Relaxed structures from a DFT study of P on N's site in YAl3N4 (Cm)

They can include metastable forms and reference structures, such as a clean host or a free molecule. Learned potentials proposed many of the starting structures, and made any amorphous part.

A periodic cell (Al27N35PY9, charge -2), relaxed in r2SCAN:
72
Lattice="0 -9.8123 0 9.1326 0 5.0285 -8.6343 -4.9061 5.0669" pbc="T T T"
N 0.103 -8.129 1.37
N 0.163 -4.905 1.356
N 0.11 -1.677 1.376
Al 1.807 -8.192 2.114
Al 1.866 -4.903 2.099
Al 1.814 -1.605 2.126
Al -1.342 -4.908 2.441
Al -1.345 -8.17 2.475
Al -1.341 -1.644 2.479
Al 4.049 -9.822 2.765
N -1.208 -6.512 3.429
N 4.763 -4.915 3.386
N -1.211 -3.304 3.428
N -1.227 -9.811 3.453
N 4.764 -8.036 3.569
N 4.768 -1.804 3.585
N -4.71 -6.549 3.893
N -4.712 -3.258 3.891
N -4.621 -9.81 4.008
N 1.173 -8.128 3.965
N 1.298 -4.904 3.97
N 1.165 -1.681 3.975
N 7.328 -9.81 4.056
Al -5.563 -4.903 4.399
Al 6.355 -4.905 4.423
Al -5.537 -11.439 4.491
Al 0.391 -9.81 4.464
Al -5.535 -8.183 4.492
Al 6.369 -8.175 4.497
Al 0.376 -6.509 4.494
Al 0.373 -3.301 4.496
Al 6.372 -1.641 4.503
Y -2.785 -12.969 4.904
Y -2.783 -6.67 4.902
Y 3.136 -11.385 4.983
Y 3.139 -8.234 4.983
Y 3.267 -4.903 5.001
Y -8.61 -11.439 5.068
Y -2.689 -9.816 5.087
Y -8.603 -8.179 5.073
Y -8.468 -4.905 5.157
N 3.371 -6.545 6.335
N -6.092 -4.894 6.272
N 3.368 -3.265 6.335
N -2.528 -11.463 6.395
N 3.377 -9.811 6.436
N -2.526 -8.173 6.399
N -5.811 -11.456 6.538
N 0.121 -9.813 6.517
N -5.809 -8.164 6.539
N 6.05 -8.174 6.548
N 0.195 -6.575 6.528
N 6.03 -4.905 6.465
N 0.193 -3.242 6.528
P -2.692 -4.915 6.592
N 6.053 -1.633 6.55
Al -0.83 -11.467 7.135
Al 5.068 -9.81 7.143
Al -0.828 -8.16 7.139
Al 5.045 -6.557 7.065
Al 5.045 -3.251 7.064
Al -0.535 -4.909 7.277
Al -3.993 -11.461 7.534
Al 1.885 -9.813 7.497
Al -3.993 -8.176 7.537
Al 1.934 -6.574 7.463
Al 1.932 -3.243 7.463
N 1.925 -4.908 8.358
N 2.008 -11.441 8.486
N 2.01 -8.188 8.487
N -1.376 -11.437 9.004
N -1.368 -8.188 9.009

A periodic cell (Al27N35PY9, charge -1, atomic moments summing to 0.6 μB), relaxed in r2SCAN:
72
Lattice="0 -9.8123 0 9.1326 0 5.0285 -8.6343 -4.9061 5.0669" pbc="T T T"
Y 0.101 -0.001 0.058
N 0.119 -8.134 1.341
N 0.165 -4.907 1.333
N 0.119 -1.681 1.341
Al 1.801 -8.148 2.095
Al 1.862 -4.905 2.081
Al 1.801 -1.662 2.095
Al -1.337 -8.175 2.447
Al -1.317 -4.908 2.446
Al -1.337 -1.642 2.446
Al 4.167 -9.817 2.689
N -1.206 -9.815 3.426
N -1.173 -6.533 3.409
N 4.741 -4.912 3.382
N -1.177 -3.283 3.41
N 4.717 -8.097 3.513
N 4.71 -1.731 3.518
N 1.234 -8.145 3.943
N -4.718 -6.55 3.907
N 1.295 -4.903 3.948
N -4.717 -3.259 3.908
N 1.232 -1.66 3.944
N -4.602 -9.81 4.013
Al 0.409 -9.809 4.442
Al 6.335 -4.904 4.414
Al -5.534 -11.43 4.496
Al -5.535 -8.193 4.496
Al 6.343 -8.179 4.464
Al 0.4 -6.521 4.482
Al -5.521 -4.905 4.473
Al 0.399 -3.286 4.481
Al 6.34 -1.629 4.464
Y -2.768 -12.955 4.866
Y -2.768 -6.689 4.855
Y 3.158 -11.408 5.034
Y 3.161 -8.21 5.033
Y 3.247 -4.903 4.993
Y -2.66 -9.816 5.081
N 3.38 -6.53 6.346
N 3.381 -3.277 6.346
N -2.531 -11.47 6.391
N 3.383 -9.809 6.446
N -2.531 -8.165 6.393
N -5.809 -11.452 6.53
N 0.122 -9.812 6.497
N -5.81 -8.171 6.531
N 6.045 -8.172 6.527
N 0.234 -6.578 6.526
N -6.009 -4.904 6.452
P -2.619 -4.917 6.511
N 6.046 -4.905 6.473
N 0.233 -3.233 6.525
N 6.044 -1.635 6.526
Al -0.828 -11.471 7.123
Al -0.828 -8.153 7.124
Al 5.057 -6.541 7.07
Al 5.058 -3.269 7.07
Al 5.078 -9.809 7.151
Al -0.5 -4.905 7.242
Al -4.007 -11.464 7.514
Al 1.881 -9.813 7.495
Al -4.008 -8.171 7.514
Al 1.96 -6.571 7.499
Al 1.96 -3.245 7.497
N 1.969 -4.907 8.43
N 2.013 -11.431 8.49
N 2.012 -8.197 8.491
N -1.412 -11.445 8.989
N -1.413 -8.173 8.989
N -1.337 -14.714 9.082
Y 0.501 -11.436 10.072
Y 0.499 -8.19 10.072

A periodic cell (Al27N35PY9, charge +1, atomic moments summing to 0.5 μB), relaxed in r2SCAN:
72
Lattice="0 -9.8123 0 9.1326 0 5.0285 -8.6343 -4.9061 5.0669" pbc="T T T"
N 0.091 -8.248 1.219
N 0.088 -1.567 1.22
N 0.141 -4.906 1.369
Al 1.804 -8.201 1.987
Al 1.802 -1.612 1.988
Al 1.864 -4.905 2.053
Al -1.359 -8.195 2.418
Al -1.36 -1.614 2.419
Al -1.355 -4.905 2.451
Al 4.305 -9.816 2.657
N -1.257 -9.81 3.402
N -1.28 -6.568 3.44
N 4.723 -4.913 3.378
N -1.279 -3.242 3.44
N 4.512 -8.106 3.514
N 4.499 -1.724 3.523
N 1.23 -8.212 3.792
N 1.227 -1.592 3.793
N 1.308 -4.902 3.935
N -4.613 -9.81 3.976
N -4.576 -6.511 4.042
N -4.578 -3.298 4.045
N 6.698 -9.816 4.149
Al 0.412 -6.594 4.297
Al 0.412 -3.212 4.295
Al 0.36 -9.807 4.353
Al 6.333 -4.91 4.42
Al -5.475 -11.443 4.509
Al -5.474 -8.176 4.511
Al -5.533 -4.906 4.504
Al 6.124 -8.064 4.576
Al 6.12 -1.755 4.583
Y -2.69 -9.826 5.047
Y 2.992 -11.486 5.139
Y 2.999 -8.117 5.13
Y 3.278 -4.895 5.052
Y -2.646 -6.415 5.204
Y -2.647 -3.407 5.2
N 0.457 -6.712 6.305
N 0.448 -3.098 6.31
N -2.552 -11.512 6.386
N 3.354 -9.8 6.375
N -2.565 -8.14 6.377
N 3.485 -6.497 6.425
Al -0.062 -4.902 6.434
N 3.482 -3.297 6.43
N -5.842 -11.452 6.49
N 0.115 -9.808 6.498
N -5.843 -8.173 6.49
N 6.016 -8.157 6.545
N -5.812 -4.907 6.5
N 6.078 -4.903 6.486
N 6.013 -1.652 6.551
Al -0.814 -11.464 7.109
Al 5.055 -9.808 7.128
Al -0.828 -8.145 7.112
Al 5.148 -6.524 7.185
Al 5.146 -3.282 7.189
Al -4.094 -11.454 7.492
Al 1.9 -9.803 7.525
Al -4.097 -8.182 7.493
Al 2.038 -6.578 7.531
P -1.963 -4.969 7.47
Al 2.036 -3.226 7.535
N 2.045 -11.434 8.505
N 2.048 -8.179 8.508
N 1.962 -4.903 8.466
N -1.439 -11.487 8.99
N -1.445 -8.142 8.994
Y 0.236 -4.907 9.897
Y 0.503 -11.434 10.082
Y 0.501 -8.189 10.08

A periodic cell (Al27N35PY9, charge +3, atomic moments summing to 0.7 μB), relaxed in r2SCAN:
72
Lattice="0 -9.8123 0 9.1326 0 5.0285 -8.6343 -4.9061 5.0669" pbc="T T T"
Y 0.025 -9.816 0.038
Y -0.049 -3.2 0.083
N 0.19 -8.119 1.263
N 0.146 -4.887 1.339
N 0.046 -1.576 1.459
Al 1.834 -8.124 2.074
Al 1.833 -4.894 2.088
Al 1.747 -1.601 2.156
Al -1.18 -8.155 2.392
Al -1.334 -4.876 2.44
Al 4.28 -9.886 2.515
Al -1.434 -11.384 2.56
N 4.844 -4.89 3.155
N 4.695 -8.268 3.395
N -1.19 -6.485 3.44
N -1.275 -3.252 3.492
N 4.627 -1.645 3.543
N -1.348 -9.681 3.574
N -4.794 -6.472 3.842
N 1.232 -8.152 3.922
N -4.581 -13.066 4
N 1.244 -11.392 4.018
N 1.307 -4.86 3.957
N -4.475 -9.656 4.126
Y -2.947 -7.442 4.209
Al 6.337 -8.193 4.418
Al 6.376 -4.88 4.358
Al -5.434 -11.402 4.516
Al 0.351 -9.762 4.48
Al -5.647 -8.158 4.549
Al 0.409 -6.49 4.497
Al -5.56 -4.857 4.472
Al 0.393 -3.246 4.473
Al 6.306 -1.611 4.519
Y 3.309 -4.808 4.888
Y 3.159 -8.151 5.015
Y -2.691 -3.676 5.078
Y 3.155 -11.374 5.181
Y -2.583 -9.891 5.471
N 3.369 -6.443 6.231
N -2.544 -11.765 6.346
N -2.514 -7.64 6.441
P -2.512 -5.937 6.448
N 6.051 -4.833 6.414
N 3.401 -3.285 6.378
N -5.938 -14.702 6.52
N -5.806 -11.43 6.526
N 6.004 -11.373 6.536
N -0.031 -9.807 6.52
N 3.374 -9.69 6.479
N -5.867 -8.105 6.547
N 0.345 -6.591 6.532
N 0.172 -3.3 6.515
N 6.069 -8.09 6.589
Al 5.033 -6.393 6.935
Al -0.841 -11.586 7.147
Al 5.093 -3.224 7.133
Al 5.091 -9.734 7.204
Al -0.681 -8.071 7.207
Al -0.425 -4.985 7.229
Al -4.061 -11.557 7.45
Al 1.871 -9.767 7.542
Al -4.146 -8.075 7.504
Al 2.043 -6.528 7.513
Al 1.955 -3.246 7.505
N 2.09 -11.406 8.466
N 1.936 -8.155 8.53
N 1.948 -4.871 8.462
N -1.431 -11.473 8.977
N -1.418 -8.121 8.984
N -1.387 -4.916 8.966
Y 0.532 -11.389 10.028

A periodic cell (Al27N35PY9, charge +6), relaxed in r2SCAN:
72
Lattice="0 -9.8123 0 9.1326 0 5.0285 -8.6343 -4.9061 5.0669" pbc="T T T"
Y -0.017 -6.519 0.033
Y -0.017 -3.293 0.033
N 0.176 -8.144 1.397
N 0.159 -4.907 1.407
N 0.174 -1.669 1.397
N 2.708 -9.811 1.596
Al 1.852 -4.905 2.125
Al 1.819 -8.043 2.202
Al 1.817 -1.766 2.202
Al -1.294 -11.408 2.494
Al -1.292 -8.219 2.494
Al -1.274 -4.907 2.54
Al 4.397 -9.815 2.654
N 4.789 -8.197 3.394
N 4.786 -1.62 3.4
N -1.106 -9.813 3.477
N -1.337 -6.576 3.514
N 4.67 -4.91 3.505
N -1.339 -3.239 3.514
N -4.656 -9.808 3.971
N 1.231 -4.902 3.995
N 1.407 -8.132 4.061
N 1.403 -1.672 4.059
Al 6.45 -8.213 4.377
Al 0.388 -6.57 4.447
N -4.81 -6.225 4.358
Al 6.347 -4.905 4.403
N -4.8 -3.583 4.356
Al 0.387 -3.236 4.447
Al 6.448 -1.597 4.38
Al 0.496 -9.809 4.538
Al -5.549 -11.442 4.611
Al -5.554 -8.178 4.611
Y -2.686 -9.812 4.979
Y 3.378 -8.081 5.134
Y 3.151 -4.907 5.065
Y 3.367 -1.733 5.137
Y -8.352 -4.908 5.168
Y -2.472 -6.425 5.39
P -4.818 -4.905 5.393
Y -2.47 -3.393 5.394
N 3.378 -9.813 6.338
N 0.012 -13.022 6.438
N -2.587 -11.422 6.388
N -2.591 -8.205 6.39
N 6.098 -8.235 6.442
N 0.01 -6.599 6.437
N 6.098 -1.576 6.446
N 0.148 -9.809 6.545
N 6.169 -4.905 6.486
N -5.809 -11.427 6.586
N -5.81 -8.196 6.587
N 3.544 -6.399 6.689
N 3.544 -3.418 6.689
Al 5.421 -6.577 6.945
Al 5.419 -3.234 6.95
Al 5.077 -9.812 7.132
Al -0.864 -11.349 7.155
Al -0.866 -8.271 7.155
Al 1.775 -12.898 7.422
Al 1.773 -6.729 7.421
Al -0.163 -4.905 7.38
Al -4.063 -11.409 7.517
Al 1.916 -9.814 7.518
Al -4.066 -8.219 7.52
Al 3.551 -4.908 8.02
N 1.653 -4.907 8.069
N 2.03 -11.444 8.518
N 2.026 -8.185 8.516
N -1.246 -4.906 8.928
N -1.421 -11.435 8.982
N -1.423 -8.187 8.984

A periodic cell (Al27N35PY9, charge +5, atomic moments summing to 0.6 μB), relaxed in r2SCAN:
72
Lattice="0 -9.8123 0 9.1326 0 5.0285 -8.6343 -4.9061 5.0669" pbc="T T T"
Y -0.01 -6.524 0.032
Y -0.011 -3.289 0.032
N 0.178 -8.152 1.392
N 0.176 -4.907 1.398
N 0.176 -1.661 1.391
N 2.727 -9.813 1.596
Al 1.863 -4.905 2.127
Al 1.824 -8.064 2.196
Al 1.823 -1.746 2.196
Al -1.291 -11.41 2.497
Al -1.289 -8.214 2.496
Al -1.257 -4.906 2.533
Al 4.506 -9.813 2.623
N 4.785 -8.196 3.419
N 4.783 -1.615 3.424
N -1.118 -9.811 3.48
N -1.312 -6.565 3.503
N 4.683 -4.908 3.495
N -1.313 -3.247 3.504
N -4.655 -9.811 3.984
N 1.399 -8.143 4.047
N 1.25 -4.904 4
N 1.395 -1.664 4.045
N -4.836 -6.222 4.336
N -4.833 -3.589 4.336
Al 6.447 -8.214 4.401
Al 6.356 -4.906 4.406
Al 6.446 -1.598 4.404
Al 0.484 -9.811 4.537
Al 0.396 -6.573 4.457
Al 0.395 -3.236 4.457
Al -5.554 -11.451 4.608
Al -5.554 -8.171 4.608
Y -2.687 -9.811 5.007
Y 3.355 -8.09 5.137
Y -8.371 -4.907 5.144
Y 3.168 -4.908 5.061
Y 3.345 -1.727 5.138
Y -2.502 -6.392 5.367
P -4.821 -4.906 5.387
Y -2.506 -3.418 5.366
N 0.064 -12.987 6.436
N -2.577 -11.438 6.397
N 3.377 -9.815 6.351
N -2.58 -8.185 6.399
N 0.063 -6.637 6.437
N 0.141 -9.811 6.544
N 6.09 -8.226 6.463
N 6.175 -4.906 6.487
N 6.092 -1.586 6.468
N -5.802 -11.436 6.59
N -5.803 -8.187 6.59
N 3.538 -6.398 6.677
N 3.538 -3.42 6.677
Al 5.407 -6.567 6.957
Al 5.407 -3.245 6.961
Al -0.861 -11.366 7.149
Al 5.077 -9.813 7.145
Al -0.862 -8.257 7.151
Al -0.284 -4.906 7.313
Al 1.757 -12.914 7.425
Al 1.757 -6.712 7.424
Al -4.046 -11.422 7.52
Al 1.905 -9.813 7.52
Al -4.047 -8.203 7.523
Al 3.514 -4.908 8.014
N 1.625 -4.907 8.059
N 2.029 -11.446 8.516
N 2.028 -8.181 8.514
N -1.414 -11.439 8.992
N -1.415 -8.184 8.994
N -1.245 -4.907 8.978

A periodic cell (Al27N35PY9), relaxed in r2SCAN:
72
Lattice="0 -9.8123 0 9.1326 0 5.0285 -8.6343 -4.9061 5.0669" pbc="T T T"
Y 0.018 -9.813 0.015
N 0.209 -4.908 1.277
N 0.149 -8.162 1.356
N 0.15 -1.653 1.353
Al 1.856 -8.191 2.108
Al 1.895 -4.905 2.054
Al 1.855 -1.619 2.105
Al -1.406 -8.004 2.35
Al -1.405 -1.812 2.345
Al -1.286 -4.908 2.391
N -1.155 -6.47 3.381
N 4.744 -4.903 3.359
N -1.155 -3.345 3.378
N 4.718 -8.239 3.456
N 4.719 -1.568 3.453
P -1.565 -9.818 3.704
N -4.822 -9.808 3.911
N -4.599 -6.528 3.946
N 1.33 -4.905 3.915
N -4.599 -3.279 3.947
N 1.337 -8.179 3.986
N 1.338 -1.628 3.983
Al -5.554 -11.505 4.411
Al 6.338 -8.186 4.441
Al -5.555 -8.115 4.411
Al 0.434 -6.534 4.436
Al 6.352 -4.905 4.436
Al 0.434 -3.275 4.433
Al 6.337 -1.623 4.44
Al -5.494 -4.904 4.473
Al 0.509 -9.81 4.668
Y -2.629 -13.013 4.997
Y -2.633 -6.599 4.999
Y 3.243 -4.907 4.99
Y 3.262 -11.443 5.084
Y 3.263 -8.182 5.086
Y -3.372 -9.807 5.575
N -2.585 -4.9 6.321
N 3.4 -9.814 6.401
N 5.991 -8.121 6.425
N 3.351 -6.498 6.376
N 3.349 -3.315 6.377
N 5.99 -1.69 6.421
N -5.75 -11.454 6.515
N -2.54 -11.517 6.486
N -5.751 -8.17 6.513
N -2.54 -8.099 6.483
N 0.107 -6.525 6.472
N -5.824 -4.905 6.512
N 6.041 -4.904 6.458
N 0.108 -3.282 6.47
N 0.204 -9.809 6.63
Al -0.823 -11.437 7.136
Al -0.823 -8.182 7.136
Al 5.053 -6.504 7.099
Al -0.885 -4.902 7.097
Al 5.052 -3.304 7.099
Al 5.122 -9.812 7.178
Al 1.854 -6.501 7.458
Al -4.04 -4.902 7.463
Al 1.853 -3.307 7.46
Al -4.018 -11.56 7.595
Al 1.963 -9.811 7.554
Al -4.018 -8.06 7.595
N 1.989 -8.116 8.448
N 1.989 -11.505 8.45
N 2.003 -4.905 8.49
N -1.416 -11.453 9.018
N -1.414 -8.169 9.017
N -1.398 -4.904 8.985
Y 0.519 -11.462 10.056
Y 0.521 -8.165 10.054

A periodic cell (Al27N35PY9, charge +2), relaxed in r2SCAN:
72
Lattice="0 -9.8123 0 9.1326 0 5.0285 -8.6343 -4.9061 5.0669" pbc="T T T"
Y 0.092 -6.798 0.093
Y -0.034 -0.125 0.051
N 0.184 -1.866 1.242
N 0.092 -5.085 1.304
N -0.089 -8.443 1.755
Al 1.801 -4.949 2.072
Al 1.87 -1.729 2.086
Al 1.943 -8.223 2.248
Al -1.421 -1.879 2.184
Al -1.785 -7.698 2.36
Al -1.349 -4.843 2.456
P -0.816 -9.553 2.959
N 4.736 -1.683 3.321
N 4.692 -8.179 3.361
N 4.719 -4.956 3.441
N -1.215 -3.223 3.426
N -1.285 -6.377 3.515
N 1.217 -4.88 3.922
N -4.654 -13.076 3.985
N -4.547 -9.812 3.98
N -4.669 -6.492 3.997
N 1.385 -1.643 3.988
N 1.428 -8.103 4.085
Al 6.309 -8.158 4.364
Al 6.323 -1.662 4.363
Al -5.504 -11.435 4.492
Al -5.495 -8.175 4.481
Al 0.388 -6.509 4.516
Al -5.572 -4.874 4.514
Al 6.326 -4.928 4.471
Al 0.404 -3.228 4.476
Al 0.732 -9.784 4.717
Y -2.519 -9.84 4.946
Y 3.144 -4.839 4.981
Y 3.35 -1.65 5.03
Y 3.389 -8.079 5.148
Y -2.763 -6.543 5.133
Y -2.711 -3.275 5.054
N -2.567 -8.294 6.347
N -2.554 -11.413 6.378
N 3.327 -9.822 6.371
N 5.801 -8.044 6.394
N 3.257 -6.381 6.406
N -2.571 -4.885 6.414
N 3.308 -3.26 6.403
N 5.952 -1.665 6.411
N -5.897 -11.505 6.519
N -5.82 -8.252 6.512
N 0.055 -6.533 6.531
N -5.888 -4.928 6.546
N 6.011 -4.866 6.517
N 0.087 -3.253 6.509
N 0.129 -9.812 6.553
Al 5.03 -9.816 7.121
Al -0.877 -8.185 7.13
Al -0.866 -4.884 7.144
Al 4.994 -3.28 7.139
Al -0.852 -11.447 7.165
Al 4.908 -6.368 7.165
Al -4.057 -11.442 7.468
Al 1.896 -9.814 7.517
Al -4.044 -8.267 7.467
Al 1.814 -6.498 7.512
Al -4.069 -4.92 7.489
Al 1.839 -3.243 7.501
N 2.059 -8.159 8.438
N 1.982 -11.412 8.537
N 1.921 -4.849 8.546
N -1.425 -14.709 9.026
N -1.424 -8.194 8.989
N -1.339 -11.458 9.056
Y 0.546 -8.391 9.969

A periodic cell (Al27N35PY9, charge -2), relaxed in r2SCAN:
72
Lattice="0 -9.8123 0 9.1326 0 5.0285 -8.6343 -4.9061 5.0669" pbc="T T T"
N 0.164 -4.886 1.271
N 0.143 -8.174 1.375
N 0.145 -1.649 1.39
Al 1.87 -4.921 2.013
Al 1.881 -8.134 2.103
Al 1.862 -1.623 2.115
Al -1.403 -8.055 2.376
Al -1.308 -4.909 2.399
Al -1.427 -1.805 2.364
Al 4.536 -6.707 2.808
N 4.824 -4.746 3.321
N -1.132 -6.491 3.358
N -1.182 -3.344 3.395
N 4.833 -8.447 3.477
N 4.766 -1.555 3.454
P -1.654 -9.857 3.817
N -4.792 -9.803 3.903
N -4.61 -6.527 3.928
N 1.299 -4.89 3.878
N -4.586 -3.285 3.928
N 1.294 -8.224 3.981
N 1.353 -1.637 3.992
Al -5.574 -11.499 4.332
Al -5.55 -8.123 4.381
Al 0.457 -6.546 4.415
Al 6.368 -4.891 4.436
Al 0.433 -3.278 4.423
Al 6.376 -1.624 4.436
Al 6.38 -8.225 4.464
Al -5.485 -4.901 4.457
Al 0.492 -9.833 4.662
Y 3.269 -4.983 4.846
Y -2.638 -6.627 4.938
Y -2.647 -12.992 5.036
Y -8.536 -11.464 5.039
Y 3.268 -8.11 4.988
Y -8.571 -4.912 5.099
Y 3.304 -1.654 5.083
Y -3.515 -9.872 5.744
N -5.87 -11.42 6.32
N -2.555 -4.943 6.269
N 3.398 -9.799 6.373
N -2.536 -8.108 6.432
N 6.011 -8.142 6.446
N 3.319 -6.496 6.405
N 3.362 -3.361 6.351
N 0.085 -3.29 6.449
N 5.99 -1.695 6.404
N -5.755 -8.161 6.493
N 0.114 -6.535 6.459
N -5.821 -4.908 6.502
N 6.054 -4.911 6.461
N -2.609 -11.565 6.619
N 0.18 -9.817 6.62
Al -0.83 -8.186 7.108
Al 5.024 -6.511 7.056
Al -0.871 -4.923 7.08
Al 5.043 -3.332 7.078
Al -0.851 -11.447 7.169
Al 5.097 -9.802 7.163
Al -4.001 -4.952 7.431
Al 1.862 -3.331 7.406
Al 1.945 -9.812 7.498
Al 1.851 -6.503 7.454
Al -3.981 -7.993 7.59
N 1.973 -11.514 8.36
N 1.986 -8.137 8.436
N 2.006 -4.898 8.489
N -1.374 -8.16 8.992
N -1.321 -4.936 8.979
N -1.379 -11.457 9.058
Y 0.539 -8.146 10.056

A periodic cell (Al27N35PY9, charge -1, atomic moments summing to 0.6 μB), relaxed in r2SCAN:
72
Lattice="0 -9.8123 0 9.1326 0 5.0285 -8.6343 -4.9061 5.0669" pbc="T T T"
N 0.195 -4.908 1.267
N 0.145 -8.177 1.353
N 0.146 -1.656 1.373
Al 1.885 -4.916 2.039
Al 1.861 -8.184 2.099
Al 1.859 -1.628 2.108
Al -1.402 -8.037 2.357
Al -1.291 -4.912 2.39
Al -1.419 -1.812 2.355
Al 4.539 -6.67 2.679
N 4.803 -4.809 3.324
N 4.785 -8.354 3.445
N -1.141 -6.486 3.36
N -1.172 -3.349 3.385
N 4.744 -1.563 3.451
P -1.611 -9.843 3.762
N -4.808 -9.814 3.906
N -4.599 -6.534 3.939
N 1.307 -4.895 3.895
N -4.595 -3.289 3.933
N 1.305 -8.213 3.971
N 1.343 -1.639 3.984
Al -5.561 -11.511 4.377
Al 6.359 -8.215 4.444
Al -5.551 -8.123 4.391
Al 0.448 -6.544 4.415
Al 6.366 -4.892 4.431
Al 0.431 -3.279 4.429
Al 6.356 -1.625 4.438
Al -5.489 -4.911 4.458
Al 0.502 -9.83 4.664
Y 3.26 -4.951 4.905
Y -2.644 -13.006 5.02
Y 3.267 -8.146 5.012
Y -2.628 -6.615 4.959
Y -8.593 -4.92 5.084
Y 3.281 -1.641 5.08
Y -3.449 -9.846 5.671
N -2.565 -4.93 6.287
N -5.79 -11.449 6.444
N 3.392 -9.805 6.379
N 6.004 -8.137 6.429
N 3.346 -6.503 6.395
N 3.351 -3.338 6.355
N 5.987 -1.695 6.412
N -5.747 -8.172 6.501
N -2.529 -8.1 6.451
N 0.117 -6.535 6.458
N -5.821 -4.915 6.501
N 6.052 -4.911 6.453
N 0.09 -3.285 6.461
N -2.595 -11.551 6.565
N 0.187 -9.82 6.625
Al -0.821 -8.185 7.122
Al 5.045 -6.513 7.08
Al -0.876 -4.919 7.084
Al 5.042 -3.325 7.082
Al -0.852 -11.445 7.152
Al 5.1 -9.807 7.165
Al 1.863 -6.507 7.448
Al -4.016 -4.934 7.438
Al 1.858 -3.321 7.43
Al 1.952 -9.811 7.521
Al -3.988 -8.02 7.588
N 1.984 -11.51 8.411
N 1.985 -8.127 8.445
N 2.004 -4.906 8.484
N -1.404 -11.458 9.043
N -1.386 -8.16 9.006
N -1.356 -4.926 8.978
Y 0.548 -11.47 10.054
Y 0.533 -8.161 10.057

A periodic cell (Al27N35PY9, charge +1, atomic moments summing to 0.8 μB), relaxed in r2SCAN:
72
Lattice="0 -9.8123 0 9.1326 0 5.0285 -8.6343 -4.9061 5.0669" pbc="T T T"
Y 0.017 -9.811 0.012
N 0.207 -4.908 1.283
N 0.151 -8.165 1.359
N 0.151 -1.651 1.356
Al 1.855 -8.2 2.106
Al 1.89 -4.904 2.058
Al 1.854 -1.61 2.104
Al -1.401 -7.999 2.347
Al -1.402 -1.821 2.34
Al -1.292 -4.909 2.392
Al 4.605 -6.659 2.542
Al 4.605 -3.144 2.542
N 4.74 -4.899 3.348
N -1.157 -6.471 3.385
N -1.158 -3.347 3.382
N 4.714 -8.238 3.462
N 4.711 -1.562 3.459
P -1.62 -9.822 3.707
N -4.79 -9.809 3.85
N -4.584 -6.523 3.94
N 1.338 -4.903 3.921
N -4.584 -3.285 3.939
N 1.321 -11.427 3.988
N 1.322 -8.191 3.99
Al -5.553 -11.545 4.414
Al 6.344 -8.183 4.437
Al -5.552 -8.075 4.416
Al 0.435 -6.53 4.439
Al 6.355 -4.904 4.433
Al 0.434 -3.279 4.437
Al 6.342 -1.622 4.433
Al -5.487 -4.905 4.472
Al 0.492 -9.81 4.673
Y -2.622 -13.01 5.001
Y -2.624 -6.594 5.003
Y 3.253 -4.915 4.998
Y 3.255 -11.441 5.095
Y 3.256 -8.191 5.095
Y -3.425 -9.805 5.623
N -2.585 -4.896 6.321
N 3.413 -9.817 6.442
N 6.002 -8.122 6.416
N 3.354 -6.513 6.377
N 6.042 -4.906 6.448
N 3.351 -3.312 6.374
N 6 -1.693 6.412
N -2.549 -11.488 6.492
N -5.741 -11.448 6.501
N -5.742 -8.174 6.5
N -2.549 -8.122 6.487
N 0.102 -6.53 6.476
N -5.821 -4.904 6.51
N 0.101 -3.273 6.474
N 0.19 -9.808 6.623
Al -0.823 -11.436 7.143
Al 5.175 -9.813 7.125
Al -0.824 -8.18 7.142
Al 5.062 -6.505 7.091
Al -0.884 -4.901 7.102
Al 5.06 -3.308 7.091
Al 1.925 -9.811 7.537
Al 1.857 -6.504 7.46
Al -4.042 -4.9 7.462
Al 1.855 -3.307 7.461
N 2.001 -11.49 8.45
N 2.003 -8.134 8.451
N 2.009 -4.906 8.488
N -1.409 -11.45 9.015
N -1.41 -8.169 9.012
N -1.399 -4.902 8.982
Y 0.522 -11.463 10.062
Y 0.521 -8.167 10.06

A periodic cell (Al27N35PY9, charge +1, atomic moments summing to 0.7 μB), relaxed in r2SCAN:
72
Lattice="0 -9.8123 0 9.1326 0 5.0285 -8.6343 -4.9061 5.0669" pbc="T T T"
N 0.074 -8.133 1.307
N 0.129 -4.91 1.345
N 0.082 -1.685 1.313
Al 1.71 -7.94 2.146
Al 1.837 -4.911 2.088
Al 1.716 -1.896 2.153
Al -1.381 -8.173 2.445
Al -1.367 -4.915 2.441
Al -1.377 -1.654 2.451
N -1.214 -9.819 3.392
N -1.271 -6.547 3.445
N 4.735 -4.917 3.414
N -1.271 -3.284 3.449
N 4.845 -8.137 3.466
N 4.85 -1.699 3.471
N -4.655 -6.574 3.825
N -4.657 -3.258 3.833
N -4.622 -9.821 3.917
N 1.215 -8.14 3.966
N 1.242 -4.914 3.955
N 1.224 -1.69 3.97
Al -5.539 -4.919 4.083
Al -5.526 -11.442 4.41
Al 0.375 -9.823 4.443
Al -5.52 -8.197 4.399
Al 6.348 -4.919 4.433
Al 6.407 -8.129 4.516
Al 0.338 -6.531 4.493
Al 0.341 -3.296 4.496
Al 6.407 -1.713 4.525
Y 3.213 -8.212 4.936
Y 3.214 -1.632 4.938
Y -2.699 -9.819 5.018
Y -2.791 -6.53 5.044
Y 3.201 -4.915 4.994
Y -8.552 -4.909 5.051
Y -2.795 -3.306 5.05
N 3.36 -9.826 6.308
N 3.364 -6.585 6.293
N 3.364 -3.249 6.301
N -2.573 -11.466 6.354
N -2.571 -8.177 6.358
N -2.396 -4.919 6.373
N 6.021 -4.914 6.447
N -5.835 -11.396 6.519
N 0.09 -9.819 6.465
N -5.828 -8.243 6.523
N 6.042 -8.191 6.474
N 0.117 -6.58 6.484
P -5.78 -4.908 6.464
N 0.117 -3.254 6.485
N 6.043 -1.642 6.483
Al 5.077 -6.577 7.026
Al 5.077 -3.256 7.036
Al -0.863 -11.455 7.096
Al 5.057 -9.819 7.077
Al -0.864 -8.188 7.103
Al -0.714 -4.919 7.12
Al 1.871 -9.827 7.412
Al 1.864 -6.6 7.379
Al 1.863 -3.234 7.387
Al -4.02 -11.442 7.497
Al -4.019 -8.201 7.5
Al -3.493 -4.919 7.8
N 1.907 -4.92 8.287
N 2.005 -11.447 8.417
N 2.01 -8.202 8.409
N -1.378 -11.433 8.976
N -1.37 -8.218 8.986
N -1.423 -4.924 8.997
Y 0.53 -11.411 10.033
Y 0.545 -8.219 10.04
